Relaxed structures: monolayer SnSe on VS2

The learned potential PET-MAD placed the sheet on the contact. DFT then relaxed the sheet and the contact's outer planes.

The sheet on a slab of the contact (S68Se16Sn16V34), relaxed in r2SCAN+rVV10:
134
Lattice="8.3263 0 0 0 18.001 0 0 0 28.9614" pbc="T T F"
S 6.53 0.353 7.104
S 1.143 1.412 7.104
S 4.082 2.471 7.104
S 7.02 3.53 7.104
S 1.633 4.588 7.104
S 4.571 5.647 7.104
S 7.51 6.706 7.104
S 2.122 7.765 7.104
S 5.061 8.824 7.104
S 8 9.883 7.104
S 2.612 10.942 7.104
S 5.551 12.001 7.104
S 0.163 13.059 7.104
S 3.102 14.118 7.104
S 6.041 15.177 7.104
S 0.653 16.236 7.104
S 3.592 17.295 7.104
V 4.735 0.706 8.558
V 7.673 1.765 8.558
V 2.286 2.824 8.558
V 5.224 3.883 8.558
V 8.163 4.941 8.558
V 2.775 6 8.558
V 5.714 7.059 8.558
V 0.327 8.118 8.558
V 3.265 9.177 8.558
V 6.204 10.236 8.558
V 0.816 11.295 8.558
V 3.755 12.354 8.558
V 6.694 13.412 8.558
V 1.306 14.471 8.558
V 4.245 15.53 8.558
V 7.184 16.589 8.558
V 1.796 17.648 8.558
S 0 0 9.999
S 2.939 1.059 9.999
S 5.877 2.118 9.999
S 0.49 3.177 9.999
S 3.429 4.236 9.999
S 6.367 5.294 9.999
S 0.98 6.353 9.999
S 3.918 7.412 9.999
S 6.857 8.471 9.999
S 1.469 9.53 9.999
S 4.408 10.589 9.999
S 7.347 11.648 9.999
S 1.959 12.707 9.999
S 4.898 13.765 9.999
S 7.836 14.824 9.999
S 2.449 15.883 9.999
S 5.388 16.942 9.999
S 6.515 0.461 12.867
S 1.136 1.388 12.915
S 4.069 2.547 12.929
S 6.997 3.597 12.943
S 4.535 5.759 12.929
S 0.173 13.136 12.93
S 0.636 16.296 12.918
S 3.66 17.273 12.927
S 1.687 4.603 12.975
S 7.515 6.689 12.958
S 2.113 7.854 12.972
S 5.05 8.845 13.033
S 8.05 9.895 13.04
S 2.596 11.013 12.963
S 5.6 11.96 12.966
S 3.109 14.084 12.97
S 6.079 15.199 12.993
V 2.24 2.616 14.345
V 0.011 4.814 14.346
V 4.296 15.295 14.344
V 1.993 17.552 14.321
V 4.768 0.887 14.358
V 7.571 1.911 14.369
V 5.073 4.153 14.418
V 2.819 6.271 14.445
V 5.738 7.084 14.435
V 0.278 7.967 14.417
V 6.337 10.046 14.399
V 3.898 12.302 14.415
V 6.7 13.365 14.405
V 1.141 14.67 14.411
V 7.131 16.92 14.394
V 3.082 9.407 14.478
V 0.873 11.616 14.46
S 0.025 0.116 15.781
S 2.953 1.07 15.843
S 5.844 2.24 15.827
S 3.372 4.313 15.804
S 6.373 5.34 15.84
S 7.804 14.959 15.838
S 2.496 15.933 15.823
S 5.368 17.031 15.762
S 0.513 3.194 15.855
S 0.974 6.364 15.883
S 3.917 7.533 15.904
S 6.89 8.476 15.933
S 1.424 9.638 15.879
S 4.435 10.645 15.89
S 7.373 11.705 15.867
S 1.982 12.865 15.877
S 4.94 13.78 15.897
Sn 8.311 4.309 18.95
Sn 8.28 13.229 18.879
Sn 4.128 17.766 18.928
Sn 4.165 4.299 18.982
Sn 4.147 8.797 18.969
Sn 8.302 8.8 18.994
Sn 4.086 13.292 19.029
Sn 8.267 17.785 19.031
Se 2.064 2.405 19.145
Se 6.202 15.85 19.148
Se 6.246 2.386 19.211
Se 2.072 6.897 19.177
Se 6.219 6.896 19.181
Se 2.04 11.34 19.159
Se 6.175 11.385 19.192
Se 2.026 15.885 19.207
Se 4.136 0.148 21.642
Se 8.287 13.641 21.594
Se 8.302 0.16 21.737
Se 4.138 4.655 21.698
Se 8.31 4.661 21.677
Se 8.284 9.149 21.712
Se 4.131 9.154 21.704
Se 4.115 13.649 21.741
Sn 2.07 2.053 21.824
Sn 2.043 11.028 21.845
Sn 6.21 15.523 21.828
Sn 6.213 2.039 21.886
Sn 2.061 6.546 21.856
Sn 6.23 6.546 21.854
Sn 6.2 11.043 21.873
Sn 2.02 15.532 21.882
